Relaxed structures from a DFT study of the reaction SiCl3CH3(g) → SiCl2CH3* + Cl* (dissociative adsorption) at two neighbouring top atoms (bare Si and bare Si) on otherwise H-covered 4H-SiC(0001)

They can include metastable forms and reference structures, such as a clean host or a free molecule. Learned potentials proposed many of the starting structures, and made any amorphous part.

A slab (C49Cl3H25Si49), relaxed in r2SCAN+rVV10 with the first 36 atoms held:
126
Lattice="10.6518 0 0 -5.3259 9.2247 0 0 0 27.5" pbc="T T F"
H 1.775 0 6
H 7.101 0 6
H -0.888 1.538 6
H 4.438 1.538 6
H 1.775 3.075 6
H 7.101 3.075 6
H -0.888 4.612 6
H 4.438 4.612 6
H -3.551 6.15 6
H 1.775 6.15 6
H -0.888 7.687 6
H 4.438 7.687 6
C 1.775 0 7.08
C 7.101 0 7.08
C -0.888 1.538 7.08
C 4.438 1.538 7.08
C 1.775 3.075 7.08
C 7.101 3.075 7.08
C -0.888 4.612 7.08
C 4.438 4.612 7.08
C -3.551 6.15 7.08
C 1.775 6.15 7.08
C -0.888 7.687 7.08
C 4.438 7.687 7.08
Si 3.551 0 7.707
Si 8.877 0 7.707
Si 0.888 1.538 7.707
Si 6.213 1.538 7.707
Si -1.775 3.075 7.707
Si 3.551 3.075 7.707
Si 0.888 4.612 7.707
Si 6.213 4.612 7.707
Si -1.775 6.15 7.707
Si 3.551 6.15 7.707
Si -4.438 7.687 7.707
Si 0.888 7.687 7.707
C 3.551 0 9.589
C 8.876 0 9.589
C 0.888 1.537 9.589
C 6.214 1.538 9.588
C -1.776 3.075 9.589
C 3.551 3.075 9.589
C 0.888 4.613 9.589
C 6.214 4.612 9.588
C -1.776 6.15 9.589
C 3.55 6.15 9.589
C -4.438 7.687 9.589
C 0.888 7.687 9.588
Si -0.001 -0.001 10.222
Si 5.327 0 10.222
Si 2.663 1.538 10.223
Si 7.989 1.538 10.224
Si -0.001 3.076 10.222
Si 5.327 3.075 10.222
Si -2.663 4.612 10.223
Si 2.663 4.613 10.223
Si 5.325 6.149 10.222
Si -0.001 6.151 10.222
Si -2.663 7.687 10.223
Si 2.663 7.687 10.224
C 5.328 0 12.111
C 2.663 1.538 12.115
C 7.99 1.538 12.114
C -0.001 3.076 12.112
C 5.328 3.075 12.111
C -2.663 4.613 12.114
C 2.663 4.612 12.114
C 5.325 6.148 12.11
C -0.002 6.152 12.111
C -2.663 7.688 12.114
C 2.663 7.687 12.114
C 5.325 9.223 12.112
Si 3.551 0 12.74
Si 8.877 0 12.743
Si 0.888 1.537 12.737
Si 6.214 1.537 12.74
Si -1.775 3.075 12.743
Si 3.551 3.075 12.739
Si 0.887 4.613 12.737
Si 6.214 4.613 12.741
Si 3.551 6.15 12.742
Si -1.775 6.15 12.742
Si 0.888 7.687 12.741
Si 6.213 7.686 12.737
C 3.559 0 14.627
C 8.877 0 14.63
C 0.88 1.537 14.624
C 6.215 1.538 14.625
C -1.774 3.075 14.629
C 3.559 3.075 14.628
C 0.882 4.622 14.623
C 6.214 4.612 14.626
C 3.55 6.149 14.628
C -1.776 6.151 14.628
C 0.888 7.688 14.626
C 6.208 7.677 14.623
Si 7.101 0 15.243
Si 4.441 1.537 15.247
Si 1.773 3.079 15.219
Si 7.101 3.075 15.243
Si -0.889 4.614 15.249
Si 4.441 4.614 15.249
Si -3.551 6.149 15.247
Si 1.775 6.152 15.247
Si -0.886 7.686 15.25
Si 4.437 7.686 15.249
Si -3.552 9.22 15.223
Si 9.762 1.538 15.254
H 7.098 0.001 16.736
H -0.888 1.538 16.745
H 4.447 1.538 16.739
H 7.098 3.075 16.735
H -0.885 4.614 16.74
H 4.443 4.618 16.74
H 1.774 6.148 16.738
H 7.099 6.151 16.739
H -0.884 7.682 16.741
H 4.44 7.685 16.74
Cl 2.119 3.244 19.013
Cl -3.183 9.161 19.021
H 5.063 1.607 19.094
Si 2.804 1.598 20.008
C 4.639 1.613 20.099
H 4.995 0.732 20.636
H 4.982 2.509 20.619
Cl 1.984 1.598 21.876

A slab (C49Cl3H25Si49), relaxed in r2SCAN+rVV10 with the first 36 atoms held:
126
Lattice="10.6518 0 0 -5.3259 9.2247 0 0 0 27.5" pbc="T T F"
H 1.775 0 6
H 7.101 0 6
H -0.888 1.538 6
H 4.438 1.538 6
H 1.775 3.075 6
H 7.101 3.075 6
H -0.888 4.612 6
H 4.438 4.612 6
H -3.551 6.15 6
H 1.775 6.15 6
H -0.888 7.687 6
H 4.438 7.687 6
C 1.775 0 7.08
C 7.101 0 7.08
C -0.888 1.538 7.08
C 4.438 1.538 7.08
C 1.775 3.075 7.08
C 7.101 3.075 7.08
C -0.888 4.612 7.08
C 4.438 4.612 7.08
C -3.551 6.15 7.08
C 1.775 6.15 7.08
C -0.888 7.687 7.08
C 4.438 7.687 7.08
Si 3.551 0 7.707
Si 8.877 0 7.707
Si 0.888 1.538 7.707
Si 6.213 1.538 7.707
Si -1.775 3.075 7.707
Si 3.551 3.075 7.707
Si 0.888 4.612 7.707
Si 6.213 4.612 7.707
Si -1.775 6.15 7.707
Si 3.551 6.15 7.707
Si -4.438 7.687 7.707
Si 0.888 7.687 7.707
C 3.55 0 9.589
C 8.876 0 9.589
C 0.887 1.537 9.59
C 6.214 1.537 9.588
C -1.775 3.075 9.589
C 3.55 3.075 9.589
C 0.887 4.612 9.589
C 6.214 4.612 9.588
C -1.776 6.15 9.588
C 3.55 6.15 9.588
C -4.438 7.687 9.589
C 0.888 7.687 9.588
Si 0 0 10.223
Si 5.326 0 10.222
Si 2.663 1.537 10.224
Si 7.989 1.537 10.224
Si -0.001 3.075 10.223
Si 5.327 3.075 10.222
Si -2.663 4.612 10.224
Si 2.663 4.612 10.223
Si 5.325 6.149 10.221
Si -0.001 6.151 10.221
Si -2.663 7.687 10.223
Si 2.663 7.688 10.223
C 0 -0.001 12.114
C 5.327 0 12.11
C 2.663 1.537 12.116
C 7.99 1.537 12.114
C -0.001 3.075 12.114
C 5.327 3.074 12.111
C -2.663 4.612 12.114
C 2.662 4.612 12.114
C 5.324 6.147 12.109
C -0.002 6.152 12.111
C -2.663 7.687 12.114
C 2.663 7.688 12.113
Si 8.877 0 12.743
Si 0.889 1.537 12.741
Si 6.214 1.537 12.74
Si -1.776 3.075 12.744
Si 3.551 3.075 12.739
Si 0.887 4.613 12.736
Si 6.213 4.612 12.74
Si -1.776 6.15 12.743
Si 3.551 6.15 12.74
Si 0.887 7.688 12.739
Si 6.212 7.685 12.736
Si -1.775 9.224 12.74
C 8.877 0 14.629
C 0.882 1.537 14.635
C 6.214 1.537 14.623
C -1.775 3.075 14.63
C 3.56 3.074 14.627
C 0.882 4.623 14.623
C 6.213 4.611 14.625
C 3.549 6.149 14.624
C -1.777 6.15 14.63
C 0.887 7.689 14.623
C 6.206 7.674 14.619
C -1.767 9.224 14.626
Si 7.1 0.001 15.244
Si 1.776 3.082 15.222
Si 7.099 3.074 15.244
Si -0.89 4.613 15.248
Si 4.44 4.615 15.248
Si 7.099 6.146 15.248
Si 1.776 6.156 15.239
Si -0.886 7.686 15.25
Si 4.436 7.686 15.247
Si -3.552 9.213 15.22
Si 4.443 1.536 15.252
Si 9.759 1.537 15.257
H 7.097 0.001 16.735
H 4.452 1.534 16.739
H 9.756 1.537 16.747
H 7.091 3.072 16.736
H -0.882 4.612 16.74
H 4.436 4.62 16.738
H 7.093 6.146 16.74
H 1.776 6.164 16.731
H -0.881 7.685 16.741
H 4.441 7.684 16.738
H 1.716 4.404 18.285
Cl 1.894 1.096 18.77
C 1.571 4.213 19.351
Cl 4.517 2.986 19.48
H 0.507 4.059 19.535
Si 2.524 2.723 19.84
H 1.906 5.085 19.914
Cl 2.282 2.313 21.822

A slab (C49Cl3H25Si49), relaxed in r2SCAN+rVV10 with the first 36 atoms held:
126
Lattice="10.6518 0 0 -5.3259 9.2247 0 0 0 27.5" pbc="T T F"
H 1.775 0 6
H 7.101 0 6
H -0.888 1.538 6
H 4.438 1.538 6
H 1.775 3.075 6
H 7.101 3.075 6
H -0.888 4.612 6
H 4.438 4.612 6
H -3.551 6.15 6
H 1.775 6.15 6
H -0.888 7.687 6
H 4.438 7.687 6
C 1.775 0 7.08
C 7.101 0 7.08
C -0.888 1.538 7.08
C 4.438 1.538 7.08
C 1.775 3.075 7.08
C 7.101 3.075 7.08
C -0.888 4.612 7.08
C 4.438 4.612 7.08
C -3.551 6.15 7.08
C 1.775 6.15 7.08
C -0.888 7.687 7.08
C 4.438 7.687 7.08
Si 3.551 0 7.707
Si 8.877 0 7.707
Si 0.888 1.538 7.707
Si 6.213 1.538 7.707
Si -1.775 3.075 7.707
Si 3.551 3.075 7.707
Si 0.888 4.612 7.707
Si 6.213 4.612 7.707
Si -1.775 6.15 7.707
Si 3.551 6.15 7.707
Si -4.438 7.687 7.707
Si 0.888 7.687 7.707
C 3.551 0 9.589
C 8.876 0 9.589
C 0.888 1.537 9.589
C 6.214 1.537 9.588
C -1.775 3.075 9.589
C 3.551 3.075 9.589
C 0.887 4.613 9.589
C 6.214 4.612 9.588
C 3.55 6.15 9.588
C -1.776 6.15 9.588
C -4.438 7.687 9.589
C 0.888 7.688 9.588
Si 0 0 10.223
Si 5.327 0 10.223
Si 2.663 1.537 10.224
Si 7.989 1.537 10.224
Si 0 3.075 10.223
Si 5.327 3.075 10.222
Si -2.663 4.612 10.223
Si 2.663 4.612 10.223
Si 5.325 6.149 10.222
Si -0.001 6.151 10.222
Si -2.663 7.687 10.223
Si 2.663 7.687 10.223
C 0 0 12.114
C 5.327 0 12.112
C 2.664 1.537 12.116
C 7.99 1.537 12.114
C 0 3.075 12.113
C 5.328 3.074 12.11
C -2.663 4.613 12.113
C 2.663 4.612 12.114
C 5.324 6.147 12.11
C -0.001 6.153 12.11
C -2.663 7.688 12.114
C 2.663 7.687 12.114
Si 3.551 0 12.741
Si 8.877 0 12.743
Si 0.889 1.537 12.741
Si 6.214 1.537 12.741
Si -1.775 3.075 12.742
Si 3.552 3.075 12.74
Si 0.886 4.614 12.736
Si 6.213 4.612 12.739
Si 3.55 6.149 12.742
Si -1.775 6.15 12.741
Si 0.887 7.688 12.741
Si 6.213 7.686 12.736
C 3.558 0 14.628
C 8.877 0 14.627
C 0.883 1.538 14.635
C 6.215 1.537 14.626
C -1.775 3.076 14.626
C 3.56 3.075 14.627
C 0.881 4.624 14.62
C 6.214 4.611 14.623
C 3.549 6.148 14.628
C -1.776 6.151 14.627
C 0.888 7.688 14.627
C 6.207 7.676 14.621
Si 7.102 0.001 15.246
Si 1.775 3.085 15.219
Si 7.102 3.074 15.244
Si -0.89 4.613 15.248
Si 4.441 4.614 15.248
Si 7.101 6.145 15.241
Si 1.774 6.152 15.247
Si -0.886 7.686 15.248
Si 4.436 7.686 15.245
Si -3.552 9.217 15.225
Si 4.442 1.537 15.252
Si 9.759 1.538 15.256
H 7.102 0.001 16.737
H 4.447 1.538 16.742
H 9.747 1.54 16.743
H 7.101 3.076 16.736
H -0.886 4.612 16.739
H 4.444 4.615 16.74
H 1.773 6.15 16.738
H 7.1 6.139 16.732
H -0.887 7.685 16.74
H 4.439 7.687 16.738
H -4.203 7.838 18.32
Cl 1.62 1.936 18.702
C -3.903 8.039 19.35
H -2.814 8.006 19.409
Cl 9.421 0.553 19.658
Si 0.798 0.462 19.862
H 6.334 7.261 19.994
Cl 1.27 0.856 21.805
